Relaxed surfaces of Ge4Ti4AsTe3 (P4mm)

Miller indices refer to the conventional cell with roughly a = 5.2 Å, c = 8.3 Å. A slab's termination, or an adsorbate's site, needn't be the most stable one. Unless it was free, the lattice is the bulk crystal's, which may come from another functional.

A (001) slab (2 As, 8 Ge, 6 Te and 8 Ti atoms), relaxed in RPBE with the first 12 atoms held:
24
Lattice="5.3063 0 0 0 5.3063 0 0 0 29.227" pbc="T T F"
Te 2.653 0 5.951
Te 0 2.653 5.951
Ti 0 0 7.212
Ti 2.653 2.653 7.211
Ge 1.324 1.324 9.257
Ge 3.982 1.324 9.257
Ge 1.324 3.982 9.257
Ge 3.982 3.982 9.257
Ti 2.653 0 11.337
Ti 0 2.653 11.337
As 0 0 12.234
Te 2.653 2.653 12.345
Te 2.653 0 14.373
Te 0 2.653 14.373
Ti 0 0 15.486
Ti 2.653 2.653 15.46
Ge 1.333 1.333 17.531
Ge 3.974 1.333 17.531
Ge 1.333 3.974 17.531
Ge 3.974 3.974 17.531
Ti 2.653 0 19.606
Ti 0 2.653 19.606
As 0 0 20.293
Te 2.653 2.653 20.914

A (001) slab with Cl added as an adsorbate (4 As, 1 Cl, 16 Ge, 12 Te and 16 Ti atoms), relaxed in RPBE with the first 24 atoms held:
49
Lattice="5.3063 5.3063 0 -5.3063 5.3063 0 0 0 29.227" pbc="T T F"
Te 0 2.653 5.951
Te -2.653 5.306 5.951
Te 2.653 5.306 5.951
Te 0 7.959 5.951
Ti 0 0 7.212
Ti -2.653 2.653 7.211
Ti 2.653 2.653 7.211
Ti 0 5.306 7.212
Ge -1.324 1.324 9.257
Ge 1.324 1.324 9.257
Ge -3.982 3.982 9.257
Ge -1.324 3.982 9.257
Ge 1.324 3.982 9.257
Ge 3.982 3.982 9.257
Ge -1.324 6.63 9.257
Ge 1.324 6.63 9.257
Ti 0 2.653 11.337
Ti -2.653 5.306 11.337
Ti 2.653 5.306 11.337
Ti 0 7.959 11.337
As 0 0 12.234
As 0 5.306 12.234
Te -2.653 2.653 12.345
Te 2.653 2.653 12.345
Te 0 2.655 14.365
Te -2.651 5.306 14.365
Te 2.651 5.306 14.365
Te 0 7.958 14.365
Ti 0 0 15.454
Ti -2.653 2.653 15.461
Ti 2.653 2.653 15.461
Ti 0 5.306 15.457
Ge -1.324 1.324 17.533
Ge 1.324 1.324 17.533
Ge -3.982 3.982 17.533
Ge -1.328 3.979 17.519
Ge 1.328 3.979 17.519
Ge 3.982 3.982 17.533
Ge -1.328 6.634 17.519
Ge 1.328 6.634 17.519
Ti 0 2.692 19.593
Ti -2.614 5.306 19.593
Ti 2.614 5.306 19.593
Ti 0 7.92 19.593
As 0 5.306 20.338
As 0 0 20.416
Te -2.653 2.653 20.877
Te 2.653 2.653 20.877
Cl 0 0 22.694

A (001) slab with Cl added as an adsorbate (4 As, 1 Cl, 16 Ge, 12 Te and 16 Ti atoms), relaxed in RPBE with the first 24 atoms held:
49
Lattice="5.3063 5.3063 0 -5.3063 5.3063 0 0 0 29.227" pbc="T T F"
Te 0 2.653 5.951
Te -2.653 5.306 5.951
Te 2.653 5.306 5.951
Te 0 7.959 5.951
Ti 0 0 7.212
Ti -2.653 2.653 7.211
Ti 2.653 2.653 7.211
Ti 0 5.306 7.212
Ge -1.324 1.324 9.257
Ge 1.324 1.324 9.257
Ge -3.982 3.982 9.257
Ge -1.324 3.982 9.257
Ge 1.324 3.982 9.257
Ge 3.982 3.982 9.257
Ge -1.324 6.63 9.257
Ge 1.324 6.63 9.257
Ti 0 2.653 11.337
Ti -2.653 5.306 11.337
Ti 2.653 5.306 11.337
Ti 0 7.959 11.337
As 0 0 12.234
As 0 5.306 12.234
Te -2.653 2.653 12.345
Te 2.653 2.653 12.345
Te 0 2.652 14.382
Te -2.653 5.305 14.377
Te 2.653 5.305 14.388
Te 0 7.959 14.382
Ti -2.653 2.662 15.461
Ti -5.291 5.306 15.487
Ti -0.016 5.306 15.487
Ti -2.653 7.947 15.462
Ge -1.327 1.333 17.508
Ge 1.327 3.971 17.508
Ge 1.327 6.64 17.508
Ge -1.327 9.277 17.508
Ge -3.965 3.976 17.568
Ge -1.341 3.976 17.568
Ge -3.965 6.634 17.57
Ge -1.341 6.634 17.57
Ti 2.653 5.305 19.544
Ti 0 2.653 19.611
Ti 0 7.959 19.611
Ti -2.653 5.306 19.816
As 0.041 5.306 20.234
As 5.266 5.306 20.234
Te 2.653 2.81 20.879
Te 2.653 7.802 20.878
Cl -2.653 5.305 22.297
